Relaxed structures from a DFT study of the aqueous equilibrium [Al(C2H5NO2)(OH)(H2O)4]²⁺ ⇌ [Al(C2H4NO2)(OH)(H2O)3]⁺ + H2O + H⁺; ligand, in any protonation state: glycinate

They can include metastable forms and fragments. Learned potentials proposed many of the starting structures.

A dissolved species (1 Al, 2 C, 14 H, 1 N and 7 O atoms, charge +2, singlet), relaxed in B3LYP-D4 in a continuum of water:
25
pbc="F F F"
Al -0.678 -0.209 1.269
N 0.689 0.45 -2.911
C 1.857 0.668 -2.021
C 1.509 0.465 -0.558
O 2.413 0.592 0.283
O 0.287 0.177 -0.305
H 0.952 0.597 -3.896
H -0.083 1.096 -2.695
H 2.651 -0.034 -2.309
H 2.223 1.693 -2.169
O -1.069 1.723 1.322
O -2.189 -0.465 0.029
O -1.618 -0.578 2.722
O 0.895 0.145 2.345
O -0.098 -2.08 1.011
H 0.319 -0.507 -2.827
H -1.198 2.209 0.49
H -1.774 2.006 1.928
H -2.892 -1.096 0.259
H -1.994 -0.589 -0.915
H -2.533 -0.87 2.631
H 1.682 0.314 1.748
H 1.148 -0.528 2.998
H 0.117 -2.404 0.121
H -0.617 -2.775 1.451

A dissolved species (1 Al, 2 C, 12 H, 1 N and 6 O atoms, charge +2, singlet), relaxed in B3LYP-D4 in a continuum of water:
22
pbc="F F F"
Al 0.015 -0.479 -0.102
N 0.62 1.258 0.699
C -0.338 2.321 0.304
C -1.235 1.829 -0.828
O -1.155 0.556 -1.079
O -1.985 2.6 -1.422
H 1.557 1.493 0.36
H 0.697 1.216 1.72
H 0.18 3.238 -0.006
H -0.988 2.569 1.156
O 1.268 -1.459 0.969
O -0.622 -2.114 -0.877
O -1.287 -0.699 1.311
O 1.329 -0.365 -1.512
H 1.438 -2.399 0.784
H 2.09 -1.081 1.327
H -1.148 -2.753 -0.366
H -0.097 -2.612 -1.526
H -2.235 -0.601 1.114
H -1.198 -1.394 1.985
H 2.044 -1.017 -1.604
H 1.049 -0.107 -2.407

A dissolved species (1 Al, 2 C, 14 H, 1 N and 7 O atoms, charge +2, singlet), relaxed in B3LYP-D4 in a continuum of water:
25
pbc="F F F"
Al 1.03 -0.345 -0.913
N -2.022 -0.089 2.309
C -2.119 1.162 1.514
C -1.133 1.185 0.36
O -1.116 2.183 -0.377
O -0.388 0.152 0.238
H -2.215 -0.921 1.735
H -2.7 -0.081 3.084
H -3.142 1.249 1.123
H -1.924 2.014 2.179
O -0.294 -1.278 -2.045
O 0.665 1.221 -1.995
O 2.481 -0.836 -1.81
O 1.052 -1.96 0.195
O 2.19 0.656 0.311
H 0.648 -1.953 1.078
H 1.923 0.806 1.232
H 1.424 1.749 -2.292
H 2.337 -1.28 -2.655
H -0.372 -0.989 -2.97
H -1.085 -0.21 2.716
H 0.011 1.826 -1.533
H 1.884 -2.457 0.256
H 3.139 0.447 0.316
H -0.275 -2.25 -2.058

A dissolved species (1 Al, 2 C, 14 H, 1 N and 7 O atoms, charge +2, singlet), relaxed in B3LYP-D4 in a continuum of water:
25
pbc="F F F"
Al -0.772 -0.959 -0.252
N 1.932 1.755 2.041
C 1.847 2.271 0.652
C 0.947 1.416 -0.221
O 0.782 1.762 -1.404
O 0.426 0.391 0.334
H 2.293 0.791 2.069
H 1.011 1.748 2.503
H 1.461 3.298 0.683
H 2.858 2.289 0.224
O -2.024 -2.27 -1.016
O 0.771 -2.058 -0.8
O -0.931 -1.755 1.324
O -2.292 0.262 0.084
O -0.692 -0.242 -2.043
H 2.561 2.341 2.609
H -2.269 -3.011 -0.436
H -1.856 -2.648 -1.896
H 0.907 -2.891 -0.319
H 0.924 -2.244 -1.742
H -0.463 -1.34 2.059
H -2.837 0.588 -0.652
H -2.905 -0.005 0.79
H -1.505 -0.113 -2.558
H -0.173 0.624 -2.034

A dissolved species (1 Al, 2 C, 14 H, 1 N and 7 O atoms, charge +2, singlet), relaxed in B3LYP-D4 in a continuum of water:
25
pbc="F F F"
Al 1.573 -0.002 0.269
N -3.739 0.315 -0.71
C -2.574 -0.535 -0.365
C -1.298 0.282 -0.282
O -0.259 -0.403 0.013
O -1.327 1.506 -0.494
H -3.62 0.776 -1.623
H -3.89 1.057 -0.012
H -2.767 -1.019 0.602
H -2.467 -1.314 -1.132
O 3.275 0.26 0.706
O 1.721 -1.944 0.488
O 1.851 -0.303 -1.662
O 1.227 1.847 -0.2
O 1.107 0.297 2.151
H 2.459 -2.284 1.021
H 3.908 0.292 -0.021
H 1.582 2.533 0.388
H 1.81 0.204 2.816
H 2.254 -1.144 -1.936
H 2.295 0.398 -2.169
H -4.6 -0.248 -0.756
H 0.934 -2.472 0.704
H 0.303 -0.101 2.525
H 0.244 2.003 -0.32

A dissolved species (1 Al, 2 C, 14 H, 1 N and 7 O atoms, charge +2, singlet), relaxed in B3LYP-D4 in a continuum of water:
25
pbc="F F F"
Al -0.862 0.198 1.115
N 2.468 -0.074 -1.825
C 1.247 -0.583 -2.497
C 0.032 -0.541 -1.588
O 0.22 -0.052 -0.421
O -1.045 -0.973 -2.03
H 2.708 -0.631 -0.993
H 3.276 -0.107 -2.463
H 1.429 -1.618 -2.817
H 1.058 0.031 -3.388
O -2.392 -0.458 0.123
O 0.758 1.04 1.827
O -1.345 1.98 0.417
O -1.709 0.318 2.671
O -0.298 -1.607 1.628
H 2.355 0.902 -1.516
H -2.115 -0.786 -0.784
H -2.946 -1.135 0.545
H 1.625 0.856 1.427
H 0.876 1.052 2.791
H -0.949 2.759 0.844
H -2.29 2.176 0.299
H -2.28 1.087 2.793
H 0.524 -1.985 1.275
H -0.346 -1.849 2.568

A dissolved species (1 Al, 2 C, 14 H, 1 N and 7 O atoms, charge +2, singlet), relaxed in B3LYP-D4 in a continuum of water:
25
pbc="F F F"
Al -0.551 1.286 -0.4
N 1.374 -2.27 1.453
C 1.072 -2.612 0.04
C 0.421 -1.461 -0.704
O 0.236 -0.388 -0.03
O 0.114 -1.631 -1.894
H 0.523 -2.019 1.976
H 2.021 -1.471 1.522
H 0.399 -3.481 0.028
H 2.009 -2.889 -0.461
O -1.284 2.867 -0.708
O -0.833 0.764 -2.247
O -0.138 1.666 1.49
O -2.267 0.445 0.109
O 1.265 1.863 -0.901
H 1.812 -3.068 1.934
H -1.399 3.482 0.027
H -1.724 0.883 -2.614
H -0.57 -0.195 -2.37
H 0.042 0.918 2.084
H -0.705 2.285 1.979
H -2.277 -0.3 0.733
H -2.996 1.037 0.358
H 1.423 2.82 -0.95
H 2.034 1.47 -0.455

A dissolved species (1 Al, 2 C, 12 H, 1 N and 6 O atoms, charge +2, singlet), relaxed in B3LYP-D4 in a continuum of water:
22
pbc="F F F"
Al -0.353 0.362 0.001
N 1.408 -0.415 -0.558
C 1.545 -1.762 0.049
C 0.502 -1.956 1.145
O 0.542 -2.929 1.894
O -0.42 -1.039 1.194
H 2.173 0.188 -0.242
H 1.506 -0.476 -1.576
H 2.55 -1.919 0.463
H 1.369 -2.533 -0.714
O -2.053 1.086 0.527
O -0.187 1.77 -1.29
O -1.27 -0.673 -1.351
O 0.492 1.503 1.313
H -0.816 2.513 -1.283
H -1.675 -0.251 -2.128
H 0.435 2.472 1.256
H -2.871 0.596 0.335
H 0.668 2.118 -1.597
H 0.453 1.263 2.255
H -1.836 -1.42 -1.092
H -2.162 1.503 1.399

A dissolved species (1 Al, 2 C, 12 H, 1 N and 6 O atoms, charge +2, singlet), relaxed in B3LYP-D4 in a continuum of water:
22
pbc="F F F"
Al -1.383 0.608 -0.075
N 2.707 -0.545 0.979
C 2.567 -0.7 -0.489
C 1.179 -0.341 -0.982
O 0.346 0.046 -0.073
O 0.932 -0.436 -2.187
H 2.529 0.423 1.282
H 2.051 -1.15 1.494
H 3.304 -0.052 -0.983
H 2.786 -1.744 -0.754
O -1.25 0.575 1.865
O -2.597 -0.808 0.054
O -1.925 2.254 -0.144
O -1.524 0.386 -1.978
H 3.659 -0.794 1.28
H -2.003 0.875 2.403
H -0.856 -0.187 2.325
H -2.963 -1.175 0.877
H -3.052 -1.204 -0.708
H -2.01 2.755 0.678
H -1.847 1.135 -2.506
H -0.649 0.079 -2.359

A dissolved species (1 Al, 2 C, 12 H, 1 N and 6 O atoms, charge +2, singlet), relaxed in B3LYP-D4 in a continuum of water:
22
pbc="F F F"
Al -0.882 -1.249 -0.057
N 2.324 1.629 0.71
C 1.538 2.144 -0.438
C 0.372 1.243 -0.794
O 0.241 0.184 -0.065
O -0.362 1.563 -1.734
H 2.718 0.697 0.519
H 3.11 2.26 0.923
H 1.158 3.143 -0.185
H 2.203 2.233 -1.307
O -0.524 -2.777 -0.794
O -0.034 -1.857 1.578
O -2.387 -0.964 1.012
O -1.929 -0.488 -1.486
H 1.75 1.55 1.562
H -0.789 -2.917 -1.712
H 0.577 -2.611 1.52
H 0.346 -1.225 2.211
H -3.229 -0.613 0.678
H -2.5 -1.261 1.931
H -2.202 -1.037 -2.24
H -1.499 0.35 -1.83

A dissolved species with 12 outer waters (1 Al, 2 C, 38 H, 1 N and 19 O atoms, charge +2, singlet), relaxed in B3LYP-D4 in a continuum of water:
61
pbc="F F F"
Al 0.317 -0.341 -0.545
N 2.284 2.661 2.024
C 2.74 2.944 0.644
C 2.058 2.03 -0.361
O 2.08 2.348 -1.565
O 1.511 0.985 0.123
H 2.553 1.7 2.339
H 1.243 2.75 2.074
H 2.517 3.99 0.4
H 3.828 2.795 0.585
O -0.941 -1.589 -1.306
O 1.855 -1.431 -1.052
O 0.215 -1.175 1.078
O -1.154 0.868 -0.141
O 0.476 0.409 -2.301
H 2.697 3.33 2.684
H -1.416 -2.192 -0.694
H -0.913 -1.974 -2.224
H 2.323 -1.922 -0.343
H 1.908 -1.93 -1.906
H 0.132 -0.629 1.878
H -1.654 1.249 -0.931
H -1.871 0.463 0.432
H -0.242 0.456 -2.986
H 1.041 1.226 -2.307
O -2.662 1.739 -2.105
H -2.422 1.173 -2.867
H -3.488 1.356 -1.722
O -0.535 2.872 1.719
H -0.706 2.257 0.969
H -0.843 3.741 1.421
O -0.762 -2.426 -3.819
H 0.209 -2.601 -3.844
H -1.199 -3.244 -4.103
O 2.628 -2.132 1.478
H 2.679 -3.009 1.886
H 1.653 -1.888 1.444
O -4.769 0.725 -0.643
H -5.232 -0.049 -0.996
H -4.246 0.385 0.12
O -3.086 -0.144 1.392
H -2.765 0.271 2.235
H -2.842 -1.094 1.427
O 2.986 0.107 3.032
H 3.02 -0.722 2.493
H 3.723 0.054 3.659
O -1.467 0.209 -4.133
H -1.323 -0.763 -4.206
H -1.302 0.575 -5.016
O -1.963 1.213 3.481
H -1.585 1.935 2.932
H -1.167 0.68 3.705
O 1.947 -2.679 -3.459
H 2.513 -2.193 -4.081
H 2.304 -3.582 -3.447
O -1.946 -2.649 1.001
H -1.064 -2.206 1.189
H -1.915 -3.53 1.402
O 0.372 -0.23 3.878
H 0.34 -1.103 4.295
H 1.325 -0.069 3.683

A dissolved species with 12 outer waters (1 Al, 2 C, 36 H, 1 N and 18 O atoms, charge +2, singlet), relaxed in B3LYP-D4 in a continuum of water:
58
pbc="F F F"
Al 0.015 0.587 0.212
N 0.603 2.414 0.871
C -0.386 3.441 0.483
C -1.372 2.861 -0.519
O -1.338 1.575 -0.642
O -2.149 3.588 -1.147
H 1.519 2.648 0.466
H 0.733 2.411 1.885
H 0.093 4.33 0.052
H -0.966 3.765 1.36
O 1.505 -0.188 1.039
O -0.689 -1.028 -0.48
O -1.043 0.336 1.791
O 1.103 0.762 -1.407
H 1.71 -1.159 0.906
H 1.838 0.079 1.947
H -0.753 -1.856 0.073
H -0.568 -1.294 -1.432
H -2.036 0.257 1.67
H -0.772 -0.401 2.4
H 1.643 -0.051 -1.604
H 0.594 0.952 -2.246
O -0.282 1.021 -3.677
H -1.163 1.485 -3.649
H 0.177 1.356 -4.462
O 2.029 -2.742 0.571
H 2.192 -2.546 -0.379
H 1.124 -3.116 0.615
O -3.633 0.221 -1.334
H -3.39 -0.644 -1.698
H -2.775 0.689 -1.21
O 2.235 -1.637 -1.983
H 1.438 -1.858 -2.517
H 2.991 -1.716 -2.585
O -2.703 2.238 -3.519
H -3.298 1.521 -3.243
H -2.593 2.772 -2.696
O -3.659 0.135 1.432
H -4.02 -0.693 1.785
H -3.774 0.075 0.452
O -0.692 -3.19 1.036
H -0.732 -2.819 1.952
H -1.38 -3.869 0.974
O -0.392 -1.789 3.341
H -0.852 -1.914 4.185
H 0.556 -2.016 3.503
O -0.296 -1.632 -3.051
H -0.903 -2.216 -3.529
H -0.374 -0.735 -3.459
O 2.987 2.855 -0.985
H 3.838 2.48 -0.711
H 2.46 2.085 -1.28
O 2.289 -2.42 3.425
H 2.658 -3.139 3.961
H 2.438 -2.669 2.491
O 2.4 0.322 3.454
H 3.287 0.711 3.466
H 2.528 -0.635 3.645

A dissolved species (1 Al, 2 C, 11 H, 1 N and 6 O atoms, charge +1, singlet), relaxed in B3LYP-D4 in a continuum of water:
21
pbc="F F F"
Al 0.321 0.426 -0.362
N -1.361 0.454 0.76
C -1.582 -0.874 1.371
C -0.35 -1.755 1.182
O 0.568 -1.264 0.412
O -0.278 -2.86 1.724
H -1.262 1.168 1.486
H -2.171 0.735 0.202
H -1.813 -0.798 2.442
H -2.428 -1.379 0.882
O -0.705 -0.482 -1.806
O 1.356 1.152 1.17
O 2.006 0.11 -1.322
O 0.032 2.029 -1.059
H -0.822 0.001 -2.641
H -0.498 -1.403 -2.036
H 2.007 0.584 1.615
H 1.766 2.026 1.064
H 2.09 0.453 -2.228
H 2.372 -0.79 -1.327
H 0.752 2.469 -1.527

A dissolved species (1 Al, 2 C, 11 H, 1 N and 6 O atoms, charge +1, singlet), relaxed in B3LYP-D4 in a continuum of water:
21
pbc="F F F"
Al 1.35 -0.287 -1.013
N -2.041 1.36 1.246
C -1.899 -0.06 1.656
C -0.742 -0.747 0.955
O -0.098 -0.027 0.107
O -0.502 -1.928 1.234
H -2.186 1.452 0.231
H -1.207 1.913 1.486
H -2.833 -0.587 1.418
H -1.743 -0.097 2.742
O 0.987 -0.673 -2.685
O 2.916 0.008 -0.277
O 1.357 -2.222 -0.588
O 1.286 1.679 -1.397
H 0.989 0.049 -3.325
H 1.123 -2.809 -1.326
H 1.575 2.277 -0.687
H 3.352 -0.76 0.114
H 0.698 -2.392 0.143
H -2.847 1.795 1.717
H 0.463 2.055 -1.752

A dissolved species (1 Al, 2 C, 13 H, 1 N and 7 O atoms, charge +1, singlet), relaxed in B3LYP-D4 in a continuum of water:
24
pbc="F F F"
Al -0.571 -0.833 -0.243
N 0.856 2.383 -0.195
C 0.934 2.172 1.269
C 1.153 0.71 1.652
O 1.574 0.468 2.787
O 0.885 -0.189 0.774
H 0.072 1.768 -0.629
H 0.656 3.368 -0.406
H 1.738 2.788 1.69
H -0.019 2.498 1.711
O -1.811 -0.853 1.056
O 0.185 -2.655 0.249
O -0.99 0.734 -1.087
O 0.685 -1.115 -1.782
O -1.816 -1.938 -1.362
H 0.956 -0.318 -2.266
H -1.822 -1.776 -2.32
H -0.443 -3.397 0.245
H -1.864 1.077 -0.856
H -1.475 -0.797 1.959
H 1.743 2.15 -0.656
H 0.63 -2.677 1.112
H 1.487 -1.64 -1.629
H -2.743 -1.927 -1.074

A dissolved species (1 Al, 2 C, 11 H, 1 N and 6 O atoms, charge +1, singlet), relaxed in B3LYP-D4 in a continuum of water:
21
pbc="F F F"
Al 0.66 -0.063 -0.154
N -0.544 0.388 1.416
C -1.944 0.511 0.954
C -2.078 -0.022 -0.47
O -0.961 -0.297 -1.065
O -3.188 -0.149 -0.991
H -0.243 1.25 1.878
H -0.468 -0.349 2.122
H -2.243 1.569 0.938
H -2.642 -0.025 1.611
O 1.542 -0.492 -1.85
O 0.594 1.848 -0.699
O 0.553 -1.988 0.332
O 2.238 0.143 0.629
H 1.387 -2.446 0.526
H 2.269 0.143 1.594
H 2.425 -0.896 -1.815
H 1.433 2.336 -0.673
H 0.151 2.09 -1.53
H 0.019 -2.588 -0.215
H 1.041 -0.963 -2.537

A dissolved species (1 Al, 2 C, 13 H, 1 N and 7 O atoms, charge +1, singlet), relaxed in B3LYP-D4 in a continuum of water:
24
pbc="F F F"
Al -1.03 -0.191 -0.251
N 2.52 0.148 -0.004
C 2.218 1.157 1.037
C 0.886 1.867 0.801
O 0.071 1.342 -0.04
O 0.67 2.908 1.429
H 3.381 -0.362 0.224
H 2.66 0.586 -0.922
H 2.161 0.641 2.007
H 3.028 1.896 1.086
O -2.253 -1.785 -0.464
O -2.541 0.759 -0.456
O 0.365 -1.341 -0.041
O -1.285 -0.269 1.735
O -0.695 -0.141 -2.226
H -1.918 -2.613 -0.844
H -2.417 1.712 -0.372
H -0.987 -1.073 2.192
H 0.383 -2.159 -0.554
H -1.465 0.005 -2.799
H -0.178 -0.86 -2.625
H 1.7 -0.559 -0.082
H -3.101 -1.6 -0.9
H -2.174 -0.067 2.07

A dissolved species (1 Al, 2 C, 9 H, 1 N and 5 O atoms, charge +1, singlet), relaxed in B3LYP-D4 in a continuum of water:
18
pbc="F F F"
Al -2.169 0.585 -0.313
N 2.957 -0.725 0.097
C 1.832 -0.355 -0.794
C 0.566 -0.099 -0.006
O 0.549 -0.207 1.225
O -0.446 0.231 -0.738
H 3.172 0.022 0.773
H 3.811 -0.904 -0.45
H 1.662 -1.173 -1.508
H 2.106 0.548 -1.356
O -3.286 -0.585 -0.902
O -2.66 2.16 -0.807
O -1.954 0.479 1.537
H -2.123 2.924 -0.558
H -1.028 0.157 1.75
H -3.142 -1.521 -0.705
H 2.752 -1.577 0.639
H -2.6 0.037 2.115

A dissolved species (1 Al, 2 C, 13 H, 1 N and 7 O atoms, charge +1, singlet), relaxed in B3LYP-D4 in a continuum of water:
24
pbc="F F F"
Al -0.871 -0.027 0.757
N 1.783 -1.12 -1.388
C 1.693 0.251 -1.94
C 1.251 1.282 -0.903
O 0.707 0.845 0.176
O 1.44 2.475 -1.155
H 2.52 -1.191 -0.677
H 2.01 -1.793 -2.129
H 2.661 0.545 -2.365
H 0.947 0.246 -2.748
O -1.195 1.725 1.678
O -0.561 -1.487 -0.289
O -2.351 -0.566 1.63
O 0.281 -0.585 2.297
O -1.818 0.836 -0.797
H -1.751 1.703 2.475
H -0.42 2.274 1.882
H 0.838 -1.405 -0.931
H -0.86 -2.343 0.044
H -2.703 -1.416 1.336
H 1.21 -0.799 2.111
H -0.07 -1.309 2.84
H -2.352 1.624 -0.602
H -2.391 0.235 -1.301

A dissolved species (1 Al, 2 C, 13 H, 1 N and 7 O atoms, charge +1, singlet), relaxed in B3LYP-D4 in a continuum of water:
24
pbc="F F F"
Al -1.04 -0.255 -0.239
N 2.403 0.252 -0.28
C 2.268 1.098 0.926
C 0.87 1.69 1.098
O -0.074 1.272 0.338
O 0.728 2.557 1.968
H 3.334 -0.179 -0.32
H 2.281 0.797 -1.142
H 2.486 0.476 1.806
H 3.004 1.913 0.892
O -2.178 -1.848 -0.663
O -2.525 0.692 -0.596
O 0.373 -1.407 -0.109
O -1.52 -0.61 1.695
O -0.435 -0.023 -2.127
H -1.742 -2.635 -1.029
H -2.468 1.624 -0.349
H -2.414 -0.957 1.857
H 0.43 -1.891 0.725
H -1.107 0.248 -2.773
H 0.09 -0.729 -2.539
H 1.648 -0.526 -0.262
H -2.992 -1.705 -1.173
H -1.419 0.149 2.294

A dissolved species (1 Al, 2 C, 11 H, 1 N and 6 O atoms, charge +1, singlet), relaxed in B3LYP-D4 in a continuum of water:
21
pbc="F F F"
Al 0.408 -0.442 0.229
N 0.533 1.507 -0.292
C -0.781 1.984 -0.776
C -1.728 0.805 -0.984
O -2.828 0.969 -1.514
O -1.295 -0.335 -0.547
H 1.24 1.613 -1.023
H 0.857 2.078 0.493
H -0.691 2.548 -1.714
H -1.24 2.648 -0.029
O 2.03 -0.483 0.94
O -0.434 0.11 1.947
O -0.005 -2.327 0.6
O 1.07 -0.963 -1.571
H 2.382 -1.329 1.244
H -1.366 -0.111 2.113
H 0.054 -0.09 2.763
H -0.93 -2.618 0.529
H 0.354 -2.727 1.41
H 0.46 -1.384 -2.2
H 1.908 -1.452 -1.619

A dissolved species (1 Al, 2 C, 11 H, 1 N and 6 O atoms, charge +1, singlet), relaxed in B3LYP-D4 in a continuum of water:
21
pbc="F F F"
Al 0.256 0.83 1.477
N 0.163 -0.601 -2.682
C -0.726 -1.493 -1.898
C -0.767 -1.118 -0.428
O -0.074 -0.087 -0.096
O -1.45 -1.809 0.338
H 1.138 -0.647 -2.353
H -0.132 0.384 -2.619
H -1.74 -1.431 -2.315
H -0.368 -2.526 -2.002
O 1.733 0.42 2.329
O -0.706 -0.556 2.51
O 1.212 2.199 0.366
O -0.905 2.092 1.85
H -1.123 -1.202 1.871
H -1.648 1.833 2.41
H 2.513 0.968 2.177
H 1.962 1.911 -0.181
H 0.158 -0.865 -3.677
H 0.665 2.769 -0.2
H -0.158 -1.073 3.123

A dissolved species (1 Al, 2 C, 13 H, 1 N and 7 O atoms, charge +1, singlet), relaxed in B3LYP-D4 in a continuum of water:
24
pbc="F F F"
Al -0.556 0.764 0.698
N 2.041 -0.924 -1.151
C 1.053 -2.001 -1.413
C -0.342 -1.551 -0.996
O -0.524 -0.281 -0.91
O -1.204 -2.401 -0.74
H 1.863 -0.526 -0.172
H 1.945 -0.152 -1.82
H 1.06 -2.261 -2.481
H 1.339 -2.887 -0.833
O 1.018 -0.044 1.148
O -1.795 -0.642 1.411
O -2.158 1.597 -0.174
O 0.434 2.194 -0.311
O -0.888 1.755 2.158
H -1.871 -1.437 0.84
H -0.164 2.327 2.442
H -2.655 1.058 -0.811
H 1.437 0.245 1.969
H 0.034 3.079 -0.34
H 3.002 -1.279 -1.22
H 1.356 2.319 -0.031
H -2.806 2.003 0.425
H -1.617 -0.957 2.312

A dissolved species (1 Al, 2 C, 11 H, 1 N and 6 O atoms, charge +1, singlet), relaxed in B3LYP-D4 in a continuum of water:
21
pbc="F F F"
Al -0.564 0.383 0.24
N 0.69 -0.771 -0.877
C 1.967 -0.951 -0.151
C 2.08 0.077 0.97
O 3.139 0.226 1.583
O 0.993 0.732 1.225
H 0.861 -0.295 -1.766
H 0.297 -1.683 -1.126
H 2.835 -0.87 -0.819
H 1.99 -1.948 0.314
O -1.725 1.276 1.249
O -0.967 -1.276 1.252
O -0.097 1.906 -0.959
O -1.966 -0.03 -1.078
H -1.475 2.176 1.494
H -1.242 -2.095 0.805
H -1.583 -1.149 1.993
H -0.827 2.377 -1.395
H 0.489 2.586 -0.588
H -2.871 0.199 -0.806
H -2.023 -0.871 -1.561

A dissolved species with 12 outer waters (1 Al, 2 C, 35 H, 1 N and 18 O atoms, charge +1, singlet), relaxed in B3LYP-D4 in a continuum of water:
57
pbc="F F F"
Al -0.476 0.258 0.233
N -2.135 0.272 1.438
C -2.27 -1.007 2.162
C -1.099 -1.92 1.827
O -0.292 -1.48 0.936
O -0.957 -3.018 2.393
H -2.075 1.044 2.115
H -2.976 0.442 0.88
H -2.295 -0.852 3.251
H -3.197 -1.528 1.881
O -1.545 -0.504 -1.24
O 0.611 0.883 1.706
O 1.138 -0.124 -0.773
O -0.694 1.96 -0.372
H -1.448 -0.022 -2.115
H -1.315 -1.461 -1.435
H 1.28 0.226 2.051
H 1.071 1.765 1.644
H 1.282 0.293 -1.66
H 1.416 -1.081 -0.836
H -1.373 2.079 -1.051
O 2.401 -0.883 2.638
H 3.286 -0.687 2.297
H 2.214 -1.808 2.349
O -0.82 -3.008 -1.734
H -0.844 -3.241 -2.674
H 0.14 -2.993 -1.491
O -1.987 2.437 3.533
H -1.679 3.063 2.834
H -2.875 2.741 3.771
O -1.217 0.843 -3.499
H -0.243 0.997 -3.504
H -1.406 0.342 -4.307
O 1.75 3.32 1.541
H 0.874 3.753 1.645
H 1.897 3.369 0.572
O -4.315 -0.319 -0.749
H -3.378 -0.421 -1.02
H -4.662 0.377 -1.327
O 1.442 3.252 -1.291
H 0.606 2.808 -0.959
H 1.17 4.135 -1.584
O -0.966 3.894 1.457
H -1.405 4.669 1.077
H -0.945 3.2 0.736
O 1.464 1.242 -3.083
H 2.232 1.129 -3.663
H 1.596 2.092 -2.589
O 1.717 -3.454 1.81
H 2.104 -4.238 2.228
H 0.755 -3.457 2.044
O 3.955 -3.632 -2.279
H 4.608 -2.938 -2.463
H 3.715 -3.976 -3.154
O 1.769 -2.72 -0.875
H 1.838 -3.065 0.046
H 2.558 -3.046 -1.369
